Relaxed surfaces of LaFe9Si4 (I4/mcm)

Miller indices refer to the conventional cell with roughly a = 7.9 Å, c = 11.6 Å. A slab's termination, or an adsorbate's site, needn't be the most stable one. Unless it was free, the lattice is the bulk crystal's, which may come from another functional.

A (001) slab (36 Fe, 4 La and 16 Si atoms, net moment 91.8 μB), relaxed in r2SCAN:
56
Lattice="8.0523 0 0 0 8.0523 0 0 0 27.3196" pbc="T T F"
La 0 0 8.103
Fe 4.953 0.956 8.788
Fe 0.956 3.1 8.788
Fe 7.097 4.953 8.788
Fe 3.1 7.097 8.788
Si 2.578 1.414 9.271
Si 6.638 2.578 9.271
Si 1.414 5.475 9.271
Si 5.475 6.638 9.271
Fe 4.527 2.393 10.706
Fe 2.393 3.525 10.706
Fe 5.659 4.527 10.706
Fe 3.525 5.659 10.706
Fe 4.026 0 10.773
Fe 6.423 0.502 10.756
Fe 0.502 1.629 10.756
Fe 0 4.026 10.773
Fe 7.55 6.423 10.756
Fe 1.629 7.55 10.756
Si 2.592 1.445 12.125
Si 6.607 2.592 12.125
Si 1.445 5.461 12.125
Si 5.461 6.607 12.125
Fe 4.959 0.928 12.821
Fe 0.928 3.093 12.821
Fe 7.125 4.959 12.821
Fe 3.093 7.125 12.821
La 0 0 13.662
La 4.026 4.026 13.657
Fe 3.098 0.933 14.499
Fe 7.119 3.098 14.499
Fe 0.933 4.954 14.499
Fe 4.954 7.119 14.499
Si 5.471 1.434 15.195
Si 1.434 2.581 15.195
Si 6.618 5.471 15.195
Si 2.581 6.618 15.195
Fe 4.026 0 16.546
Fe 0 4.026 16.546
Fe 1.633 0.501 16.613
Fe 7.551 1.633 16.613
Fe 3.524 2.397 16.564
Fe 5.655 3.524 16.564
Fe 2.397 4.528 16.564
Fe 4.528 5.655 16.564
Fe 0.501 6.419 16.613
Fe 6.419 7.551 16.613
Si 5.44 1.449 18.048
Si 1.449 2.612 18.048
Si 6.604 5.44 18.048
Si 2.612 6.604 18.048
Fe 3.071 0.926 18.532
Fe 7.126 3.071 18.532
Fe 0.926 4.982 18.532
Fe 4.982 7.126 18.532
La 4.026 4.026 19.217

A (112) slab (54 Fe, 6 La and 24 Si atoms, net moment 135.4 μB), relaxed in r2SCAN with the first 33 atoms held:
84
Lattice="8.1562 0 0 0 11.3876 0 0 0 27.393" pbc="T T F"
Si 4.618 2.847 11.419
La 6.272 0 11.897
Fe 2.194 2.847 11.897
La 6.272 5.694 11.897
Fe 2.194 8.541 11.897
Si 7.926 2.847 12.374
Fe 4.596 8.541 12.413
Fe 1.265 0.794 12.849
Fe 1.265 4.9 12.849
Si 3.198 6.507 12.876
Si 3.198 10.575 12.876
Fe 3.683 1.54 13.349
Fe 3.683 4.154 13.349
Fe 0.761 7.211 13.367
Fe 0.761 9.871 13.367
Si 6.791 8.541 13.538
Fe 5.798 2.847 13.585
Si 1.778 2.847 14.332
Fe 2.771 8.541 14.285
Fe 7.808 1.517 14.504
Fe 7.808 4.177 14.504
Fe 4.886 7.234 14.521
Fe 4.886 9.848 14.521
Si 5.371 0.813 14.994
Si 5.371 4.881 14.994
Fe 7.304 6.488 15.021
Fe 7.304 10.594 15.021
Fe 3.973 2.847 15.457
Si 0.643 8.541 15.496
La 2.297 0 15.974
Fe 6.375 2.847 15.974
La 2.297 5.694 15.974
Fe 6.375 8.541 15.974
Fe 6.086 2.847 7.753
Fe 6.347 8.541 7.789
La 2.159 5.749 8.082
La 2.159 11.333 8.082
Si 3.826 8.541 8.353
Fe 0.256 2.847 8.472
Si 7.073 0.822 8.782
Si 7.073 4.872 8.782
Fe 5.3 6.519 8.776
Fe 5.3 10.563 8.776
Fe 4.748 1.551 9.27
Fe 4.748 4.142 9.27
Fe 7.662 7.219 9.307
Fe 7.662 9.863 9.307
Si 2.594 2.847 9.364
Fe 1.605 8.541 9.482
Fe 6.712 2.847 10.239
Si 5.752 8.541 10.243
Fe 3.661 7.194 10.436
Fe 3.661 9.887 10.436
Fe 0.669 1.519 10.453
Fe 0.669 4.175 10.453
Fe 3.125 0.812 10.93
Fe 3.125 4.881 10.93
Si 1.217 6.513 10.941
Si 1.217 10.568 10.941
Fe 7.951 8.541 11.365
Si 3.95 8.541 16.41
Fe 0.624 2.847 16.554
Si 7.364 0.819 16.893
Si 7.364 4.875 16.893
Fe 5.447 6.515 16.965
Fe 5.447 10.566 16.965
Fe 4.936 1.495 17.416
Fe 4.936 4.198 17.416
Fe 7.873 7.18 17.479
Fe 7.873 9.901 17.479
Si 2.811 2.847 17.64
Fe 1.911 8.541 17.688
Fe 6.862 2.847 18.373
Si 6.014 8.541 18.455
Fe 0.898 1.504 18.551
Fe 0.898 4.19 18.551
Fe 3.842 7.272 18.572
Fe 3.842 9.809 18.572
Fe 3.255 0.851 18.996
Fe 3.255 4.842 18.996
Si 1.55 6.528 18.997
Si 1.55 10.553 18.997
Si 4.634 2.847 19.401
Fe 0.236 8.541 19.392

A (111) slab (90 Fe, 10 La and 40 Si atoms, net moment 227.8 μB), relaxed in r2SCAN with the first 48 atoms held:
140
Lattice="11.3876 0 0 -5.6938 12.9936 0 0 0 28.6669" pbc="T T F"
Fe 1.54 4.627 12.142
Fe 4.154 4.627 12.142
Fe 1.517 0.348 12.34
Fe 4.177 0.348 12.34
Si -0.813 5.236 12.439
Si 6.507 5.236 12.439
Fe 2.847 2.545 12.581
Fe -2.847 8.939 12.791
Si 8.541 1.617 12.938
Fe -2.847 6.497 13.054
Fe 2.847 6.497 13.054
Si -2.847 11.377 13.17
Fe 8.541 4.054 13.317
Fe 2.847 10.449 13.527
Si -0.813 7.758 13.669
Si 6.507 7.758 13.669
Fe 1.517 12.646 13.768
Fe 4.177 12.646 13.768
Fe 1.54 8.367 13.966
Fe 4.154 8.367 13.966
Fe 0.794 5.914 14.25
Fe 4.9 5.914 14.25
La 0 2.625 14.333
La 5.694 2.625 14.333
Si 2.847 4.345 14.268
Si 2.847 0.905 14.399
Fe -4.9 12.329 14.417
Fe -0.794 12.329 14.417
Fe -4.154 9.876 14.701
Fe -1.54 9.876 14.701
Fe -1.517 5.597 14.899
Fe 7.211 5.597 14.899
Si 0.813 10.485 14.998
Si 4.881 10.485 14.998
Fe -2.847 7.794 15.14
Fe 8.541 1.195 15.35
Si 2.847 6.866 15.497
Fe -2.847 11.746 15.613
Fe 2.847 11.746 15.613
Si 8.541 3.632 15.729
Fe 2.847 9.303 15.876
Fe 2.847 2.704 16.086
Si 6.507 0.013 16.228
Si 10.575 0.013 16.228
Fe 1.517 4.901 16.327
Fe 4.177 4.901 16.327
Fe 1.54 0.622 16.525
Fe 4.154 0.622 16.525
Si 2.847 4.135 7.898
Fe 2.847 6.555 8.265
Fe -2.847 12.903 8.419
Fe 1.616 2.186 8.661
Fe 4.078 2.186 8.661
Si 0.837 10.036 8.799
Si 4.857 10.036 8.799
Fe -4.338 10.913 8.985
Fe -1.355 10.913 8.985
La 0.012 5.186 9.242
La 5.682 5.186 9.242
Si -2.847 6.962 9.204
Fe -0.818 8.406 9.172
Fe 6.512 8.406 9.172
Fe 6.55 1.878 9.339
Fe 10.532 1.878 9.339
Si 8.541 3.355 9.299
Fe 1.485 12.245 9.544
Fe 4.209 12.245 9.544
Fe 1.584 8.025 9.743
Fe 4.11 8.025 9.743
Si 0.777 0.052 9.893
Si 4.916 0.052 9.893
Fe 2.847 10.233 10.015
Fe 2.847 3.676 10.276
Si -2.847 9.342 10.279
Fe 8.541 1.17 10.394
Fe 2.847 1.218 10.493
Si 2.847 6.078 10.619
Fe -2.847 11.756 10.722
Fe 8.541 5.211 10.959
Si 0.822 2.494 11.129
Si 4.872 2.494 11.129
Fe -1.516 7.402 11.222
Fe 7.21 7.402 11.222
Fe 7.24 3.102 11.384
Fe 9.842 3.102 11.384
Fe 6.514 0.649 11.664
Fe 10.568 0.649 11.664
Si 2.847 12.081 11.69
Fe 0.792 7.083 11.842
Fe 4.901 7.083 11.842
Si 2.847 8.648 11.846
La -0.009 10.384 11.836
La 5.703 10.384 11.836
La 0.001 7.846 16.847
La 5.692 7.846 16.847
Si -2.847 9.598 16.84
Fe -0.797 11.166 16.812
Fe 6.491 11.166 16.812
Fe -0.813 4.591 17.001
Fe 6.507 4.591 17.001
Si 8.541 6.144 16.973
Fe 7.24 2.146 17.285
Fe 9.842 2.146 17.285
Si 0.817 2.749 17.535
Si 4.877 2.749 17.535
Fe 1.502 10.831 17.455
Fe 4.192 10.831 17.455
Fe 8.541 0.022 17.714
Fe 2.847 6.438 17.935
Si -2.847 12.145 18.04
Fe 2.847 4.004 18.186
Fe 8.541 4.067 18.267
Si 2.847 8.877 18.275
Fe 2.847 1.563 18.382
Fe -2.847 7.939 18.638
Si 0.779 5.194 18.796
Si 4.915 5.194 18.796
Fe -4.167 10.209 18.931
Fe -1.527 10.209 18.931
Fe -1.519 5.94 19.158
Fe 7.213 5.94 19.158
Fe -0.861 3.365 19.345
Fe 6.555 3.365 19.345
La -0.016 0.059 19.415
La 5.71 0.059 19.415
Si 8.541 1.877 19.365
Fe 0.857 9.796 19.528
Fe 4.837 9.796 19.528
Si 2.847 11.268 19.48
Fe 1.492 7.349 19.774
Fe 4.202 7.349 19.774
Si -0.786 8.147 19.93
Si 6.48 8.147 19.93
Fe 1.606 3.035 20.009
Fe 4.087 3.035 20.009
Fe 2.847 5.296 20.272
Fe -2.847 11.652 20.403
Fe -2.847 9.16 20.67
Si 2.847 1.107 20.776
Fe 2.847 9.063 20.788

A (114) slab (72 Fe, 8 La and 32 Si atoms, net moment 183.9 μB), relaxed in r2SCAN with the first 44 atoms held:
112
Lattice="11.3876 0 0 5.6938 12.7977 0 0 0 26.3341" pbc="T T F"
Fe 7.234 6.914 11.316
Fe 9.848 6.914 11.316
Fe 7.211 11.102 11.506
Fe 9.871 11.102 11.506
Si 0.813 0.772 11.817
Si 4.881 0.772 11.817
Fe 2.847 2.244 11.824
La 5.694 3.997 11.868
La 11.388 3.997 11.868
Fe 2.847 5.751 11.912
Si 4.881 7.223 11.919
Si 12.2 7.223 11.919
Fe 12.904 9.69 12.23
Fe 15.565 9.69 12.23
Fe 7.234 1.081 12.42
Fe 9.848 1.081 12.42
Fe 6.488 9.046 12.56
Fe 10.594 9.046 12.56
Si 14.235 11.759 12.745
Si 8.541 5.413 12.847
Fe 8.541 12.716 13.016
Fe 8.541 7.863 13.167
Fe 14.235 7.863 13.167
Fe 8.541 3.01 13.318
Si 8.541 10.313 13.487
Si 2.847 3.966 13.589
Fe 6.488 6.679 13.774
Fe 10.594 6.679 13.774
Fe 1.54 1.847 13.914
Fe 4.154 1.847 13.914
Fe 4.177 6.036 14.104
Fe 12.904 6.036 14.104
Si 4.881 8.503 14.415
Si 12.2 8.503 14.415
Fe 14.235 9.975 14.422
Fe 8.541 0.684 14.51
Si 6.507 2.156 14.517
Si 10.575 2.156 14.517
La 5.694 11.728 14.466
La 11.388 11.728 14.466
Fe 7.211 4.623 14.828
Fe 9.871 4.623 14.828
Fe 7.234 8.812 15.018
Fe 9.848 8.812 15.018
Fe 14.235 10.054 7.998
Si 14.235 7.687 8.415
Si 8.541 1.375 8.475
Fe 4.909 4.097 8.676
Fe 12.172 4.097 8.676
Fe 12.97 12.042 8.735
Fe 15.499 12.042 8.735
Fe 7.238 3.436 8.942
Fe 9.843 3.436 8.942
Si 6.5 5.795 9.27
Si 10.582 5.795 9.27
Fe 8.541 7.111 9.27
La 5.614 9.135 9.378
La 11.467 9.135 9.378
Fe 8.541 10.915 9.378
Si 6.455 12.265 9.356
Si 10.627 12.265 9.356
Fe 1.542 1.974 9.65
Fe 4.152 1.974 9.65
Fe 4.087 6.163 9.751
Fe 12.994 6.163 9.751
Fe 6.472 1.363 9.932
Fe 10.61 1.363 9.932
Si 2.847 4.035 10.023
Fe 8.541 4.94 10.341
Si 14.235 10.524 10.328
Fe 2.847 0.159 10.47
Fe 8.541 0.174 10.598
Fe 14.235 8.106 10.756
Si 8.541 2.591 10.926
Si 8.541 9.021 10.917
Fe 12.198 11.768 11.224
Fe 16.271 11.768 11.224
Fe 4.886 3.959 15.107
Fe 12.196 3.959 15.107
Si 2.847 0.356 15.416
Si 8.541 6.695 15.394
Fe 14.235 7.622 15.584
Fe 2.847 2.767 15.735
Fe 8.541 2.776 15.867
Fe 8.541 10.758 15.908
Si 2.847 5.203 16.013
Si 14.235 11.709 16.291
Fe 0.769 1.587 16.391
Fe 4.925 1.587 16.391
Fe 12.911 9.56 16.561
Fe 15.558 9.56 16.561
Fe 7.228 0.972 16.712
Fe 9.854 0.972 16.712
Si 6.455 3.464 16.982
Si 10.626 3.464 16.982
Fe 8.541 4.828 16.967
La 5.63 6.578 16.956
La 11.451 6.578 16.956
Fe 8.541 8.489 17.079
Si 6.531 9.909 17.113
Si 10.551 9.909 17.113
Fe 7.257 12.297 17.392
Fe 9.824 12.297 17.392
Fe 4.112 3.672 17.601
Fe 12.97 3.672 17.601
Fe 12.169 11.607 17.651
Fe 16.3 11.607 17.651
Si 2.847 1.537 17.842
Si 14.235 7.99 17.927
Fe 2.847 5.645 18.361
Fe 14.235 10.331 18.378
Fe 8.541 10.503 18.401

A (301) slab (72 Fe, 8 La and 32 Si atoms, net moment 181.6 μB), relaxed in r2SCAN with the first 42 atoms held:
112
Lattice="8.0523 0 0 -4.0261 17.9761 0 0 0 26.045" pbc="T T F"
La 4.026 15.13 11.09
Fe 6.418 0.114 11.246
Fe 4.95 2.234 11.309
Si 5.465 4.647 11.336
Fe -0.511 6.057 11.459
Si -1.438 10.595 11.524
Fe 4.026 0 11.744
Fe 3.102 3.871 11.685
Fe 0.924 14.105 11.803
Si 5.465 7.381 11.964
Fe 4.537 11.919 12.028
Si -1.438 13.329 12.152
Fe -0.924 15.742 12.179
Fe -2.392 17.862 12.242
La 0 2.846 12.398
Fe 1.634 5.806 12.554
Fe 3.102 7.926 12.617
Si 2.588 10.338 12.644
Fe 0.511 11.749 12.767
Si 1.438 16.287 12.832
Fe 4.95 9.562 12.993
Fe 3.102 1.821 13.11
Fe 4.026 5.691 13.052
Si 2.588 13.072 13.272
Fe 3.515 17.61 13.336
Si 5.465 1.045 13.46
Fe 4.95 3.457 13.487
Fe 6.418 5.577 13.55
La 0 8.537 13.706
Fe -1.634 11.497 13.862
Fe 4.95 13.617 13.925
Si -2.588 16.03 13.952
Si 2.588 4.002 14.14
Fe -0.511 17.44 14.075
Fe 3.102 15.254 14.301
Fe 4.95 7.512 14.418
Fe 4.026 11.383 14.36
Si 1.438 0.787 14.58
Fe 0.511 5.326 14.644
Si 2.588 6.736 14.768
Fe 3.102 9.148 14.795
Fe 1.634 11.268 14.858
Fe 0.112 0.954 7.801
Si -1.458 8.22 8.194
Fe -0.668 12.801 8.22
Fe 3.009 15.104 8.222
Si -2.774 14.145 8.287
Fe 2.346 0.842 8.368
Fe -3.051 16.605 8.374
La 4.065 3.793 8.679
Fe 2.379 6.798 8.699
Fe 0.884 8.753 8.761
Si 1.459 11.155 8.779
Fe 3.42 12.677 8.798
Fe -0.002 6.456 8.896
Si 2.691 17.313 8.975
Fe -0.946 10.423 9.053
Fe 0.962 2.781 9.23
Si 1.383 13.898 9.382
Fe 4.6 0.575 9.459
Si 6.71 1.917 9.578
Fe 5.664 6.498 9.603
Fe -0.93 4.318 9.682
La 3.995 9.447 9.796
Fe -2.43 12.377 9.895
Fe -0.97 14.566 9.922
Si -1.394 16.972 10.055
Fe 0.548 0.371 10.155
Si 1.399 4.954 10.234
Fe 0.967 16.163 10.263
Fe -0.039 12.272 10.415
Fe -0.927 8.346 10.524
Si 2.597 1.702 10.675
Fe 3.497 6.22 10.705
Si 1.401 7.599 10.875
Fe 0.902 10.008 10.905
Fe 2.396 12.153 10.915
La 0.029 14.228 14.945
Fe 7.152 1.375 15.193
Si 6.65 3.781 15.227
Fe 1.631 17.206 15.18
Fe 4.547 5.158 15.396
Si 5.448 9.666 15.386
Fe 0.928 3.033 15.576
Fe 4.068 17.089 15.684
Fe 3.053 13.182 15.849
Si -1.411 6.414 15.871
Fe -0.592 10.99 16.065
Si -2.643 12.397 16.052
Fe -3.039 14.797 16.185
Fe -1.592 16.99 16.2
La 4.054 1.935 16.305
Fe 0.929 7.063 16.431
Fe 2.384 4.881 16.496
Si 1.333 9.481 16.548
Fe -0.981 8.601 16.717
Fe 3.487 10.79 16.687
Si 2.659 15.456 16.707
Fe 0.946 0.965 17.046
Si 1.316 11.997 17.137
Fe -0.001 4.921 17.198
Si 6.593 0.232 17.315
Fe 7.166 2.627 17.337
Fe 0.622 16.681 17.294
Fe 5.668 4.585 17.4
La 4.003 7.622 17.413
Fe -0.99 12.873 17.638
Fe -2.313 10.501 17.664
Fe 1.015 14.234 17.816
Si -1.247 15.256 17.821
Si 1.454 3.163 17.908
Fe -3.357 16.571 17.874

A (101) slab (36 Fe, 4 La and 16 Si atoms, net moment 90.3 μB), relaxed in r2SCAN with the first 22 atoms held:
56
Lattice="8.0523 0 0 -4.0261 7.0932 0 0 0 27.9854" pbc="T T F"
La 0 2.404 11.458
Fe 3.102 1.188 11.742
Si 5.465 0.338 11.781
Fe -0.511 5.735 11.77
Fe 4.95 2.571 12.695
Fe 1.634 5.098 12.694
Si -2.588 6.779 12.727
Fe 4.026 4.808 13.115
Si 2.588 2.837 13.503
Fe -1.634 4.518 13.536
Fe 3.102 7.045 13.535
Si 6.614 2.184 14.449
Fe 0.924 1.334 14.488
Fe 0.511 3.881 14.46
La 4.026 0.119 14.772
Fe 4.537 3.45 15.085
Si 2.588 5.146 15.095
Fe -3.102 5.996 15.057
Fe 7.128 0.285 16.01
Fe 2.392 2.813 16.009
Si -1.438 4.494 16.042
Fe 0 2.523 16.43
Fe 4.669 1.26 7.928
Fe 0.821 5.835 7.896
Si -1.455 6.788 7.888
La 4.063 4.748 8.285
Fe 0.554 0.957 8.4
Si -1.326 2.54 8.459
Fe 0.973 3.427 8.662
Fe 6.44 0.262 9.321
Fe -0.93 4.787 9.322
Si 2.625 1.9 9.388
Fe 0.015 7.072 9.814
Fe 4.961 2.262 10.202
Si 1.439 5.151 10.237
Fe -2.421 6.802 10.208
Fe 3.078 3.608 11.147
Si 5.473 4.48 11.131
Fe 3.523 6.161 11.16
Si 1.428 0.549 16.807
Fe 5.653 2.221 16.823
Fe 0.908 4.767 16.87
Si 1.419 7.008 17.748
Fe 3.503 1.561 17.796
Fe -0.914 6.17 17.801
La 4.028 4.865 18.045
Fe -0.514 1.164 18.373
Si 1.417 2.865 18.406
Fe -0.939 3.669 18.42
Fe 1.64 0.436 19.325
Si 5.461 2.125 19.306
Fe 0.957 5.109 19.329
Fe 4.102 0.186 19.906
Fe 3.108 2.367 20.009
Si -1.41 5.411 19.993
Fe 2.473 6.968 20.061

A (103) slab (54 Fe, 6 La and 24 Si atoms, net moment 137.4 μB), relaxed in r2SCAN with the first 33 atoms held:
84
Lattice="8.0523 0 0 -4.0261 13.4161 0 0 0 25.99" pbc="T T F"
Fe -0.924 6.24 10.971
Si 5.465 4.447 11.085
Fe 0.511 1.071 11.16
La 4.026 7.438 11.325
Fe 4.537 0.388 11.49
Si -2.588 10.428 11.565
Fe -0.924 8.635 11.679
Fe 3.102 4.28 11.919
Fe -1.634 12.794 11.979
Si 1.438 9.393 12.065
Fe 4.026 12.333 12.201
Si 2.588 1.858 12.338
Fe 1.634 11.873 12.424
Fe 0.924 6.971 12.483
Fe 4.95 2.615 12.724
Si 6.614 0.823 12.838
Fe -0.511 10.862 12.912
La 0 3.813 13.078
Fe 3.515 10.18 13.243
Si -1.438 6.803 13.317
Fe 4.95 5.01 13.431
Fe 0.924 0.655 13.672
Fe -2.392 9.169 13.731
Si 2.588 5.768 13.817
Fe 0 8.709 13.954
Si -2.588 11.649 14.09
Fe 3.102 3.346 14.236
Fe 2.392 8.248 14.176
Fe 3.102 12.407 14.476
Si 1.438 10.614 14.59
Fe 4.537 7.238 14.665
La 4.026 0.188 14.83
Fe 0.511 6.555 14.995
La 0.009 1.454 8.083
Fe 4.587 7.669 8.11
Si 1.465 4.338 8.153
Fe 3.113 2.604 8.275
Fe -0.044 6.243 8.499
Fe 2.377 6.653 8.542
Fe 3.27 11.375 8.462
Si 5.478 3.285 8.654
Si 2.684 9.038 8.806
Fe 5.706 5.733 8.982
Fe 4.947 0.921 9.076
Si -1.444 8.053 9.348
Fe 4.95 9.823 9.272
Fe 3.543 4.756 9.419
Fe -0.51 4.125 9.669
La 0.006 11.091 9.682
Si 2.576 0.629 9.752
Fe -3.084 12.245 9.933
Fe 0.898 7.906 10.085
Si 2.595 13.029 10.239
Fe 1.604 3.018 10.263
Fe 4.005 2.569 10.499
Si 1.416 5.489 10.557
Fe 6.464 2.141 10.695
Fe 3.105 10.577 10.722
Si 5.492 3.169 15.05
Fe 7.169 1.366 15.24
Fe -0.918 10.465 15.428
Fe -1.585 5.485 15.5
Si 1.435 2.131 15.586
Fe 4.006 5.058 15.654
Fe 1.605 4.63 15.935
Si -1.443 8.024 15.89
Fe -3.101 13.115 16.067
Fe 0.951 8.755 16.212
Si 2.606 6.995 16.394
Fe -0.515 3.507 16.531
La 4.033 9.94 16.476
Fe 3.561 2.868 16.726
Si 2.605 12.941 16.826
Fe 0.924 11.201 16.864
Fe 4.993 6.677 17.08
Fe 5.701 1.85 17.175
Si -1.341 11.979 17.346
Si 5.45 4.291 17.479
Fe 2.432 0.934 17.588
Fe -0.033 1.331 17.658
Fe -0.774 9.669 17.679
Si 1.48 3.193 17.938
Fe 3.095 5.006 17.858
Fe 0.588 13.311 18.079

A (100) slab (54 Fe, 6 La and 24 Si atoms, net moment 134.1 μB), relaxed in r2SCAN:
84
Lattice="8.0523 0 0 0 11.6796 0 0 0 26.96" pbc="T T F"
Fe 0.578 0 7.848
Fe 7.475 5.84 7.848
Si 2.514 1.48 8.15
Si 5.538 4.36 8.15
Si 5.538 7.319 8.15
Si 2.514 10.2 8.15
Fe 4.936 2.053 8.517
Fe 3.116 3.786 8.517
Fe 3.116 7.893 8.517
Fe 4.936 9.626 8.517
Fe 6.433 0 9.019
Fe 1.619 5.84 9.019
Fe 4.021 0 9.29
Fe 4.031 5.84 9.29
La 0 2.92 9.487
La 0 8.76 9.487
Fe 1.607 0 9.965
Fe 6.445 5.84 9.965
Fe 3.108 2.098 10.411
Fe 4.944 3.742 10.411
Fe 4.944 7.938 10.411
Fe 3.108 9.581 10.411
Si 5.423 1.366 10.897
Si 2.629 4.474 10.897
Si 2.629 7.206 10.897
Si 5.423 10.313 10.897
Fe 7.534 0 11.118
Fe 0.519 5.84 11.118
Fe 3.501 0 11.827
Fe 4.551 5.84 11.827
Si 1.436 1.404 12.046
Si 6.617 4.436 12.046
Si 6.617 7.244 12.046
Si 1.436 10.275 12.046
Fe 7.12 2.086 12.552
Fe 0.933 3.754 12.552
Fe 0.933 7.926 12.552
Fe 7.12 9.594 12.552
Fe 5.649 0 12.986
Fe 2.404 5.84 12.986
Fe 0 0 13.48
La 4.026 2.92 13.48
Fe 0 5.84 13.48
La 4.026 8.76 13.48
Fe 2.404 0 13.974
Fe 5.649 5.84 13.974
Fe 0.933 2.086 14.408
Fe 7.12 3.754 14.408
Fe 7.12 7.926 14.408
Fe 0.933 9.594 14.408
Si 6.617 1.404 14.914
Si 1.436 4.436 14.914
Si 1.436 7.244 14.914
Si 6.617 10.275 14.914
Fe 4.551 0 15.133
Fe 3.501 5.84 15.133
Fe 0.519 0 15.842
Fe 7.534 5.84 15.842
Si 2.629 1.366 16.063
Si 5.423 4.474 16.063
Si 5.423 7.206 16.063
Si 2.629 10.313 16.063
Fe 4.944 2.098 16.549
Fe 3.108 3.742 16.549
Fe 3.108 7.938 16.549
Fe 4.944 9.581 16.549
Fe 6.445 0 16.995
Fe 1.607 5.84 16.995
La 0 2.92 17.473
La 0 8.76 17.473
Fe 4.031 0 17.67
Fe 4.021 5.84 17.67
Fe 1.619 0 17.941
Fe 6.433 5.84 17.941
Fe 3.116 2.053 18.443
Fe 4.936 3.786 18.443
Fe 4.936 7.893 18.443
Fe 3.116 9.626 18.443
Si 5.538 1.48 18.81
Si 2.514 4.36 18.81
Si 2.514 7.319 18.81
Si 5.538 10.2 18.81
Fe 7.475 0 19.112
Fe 0.578 5.84 19.112
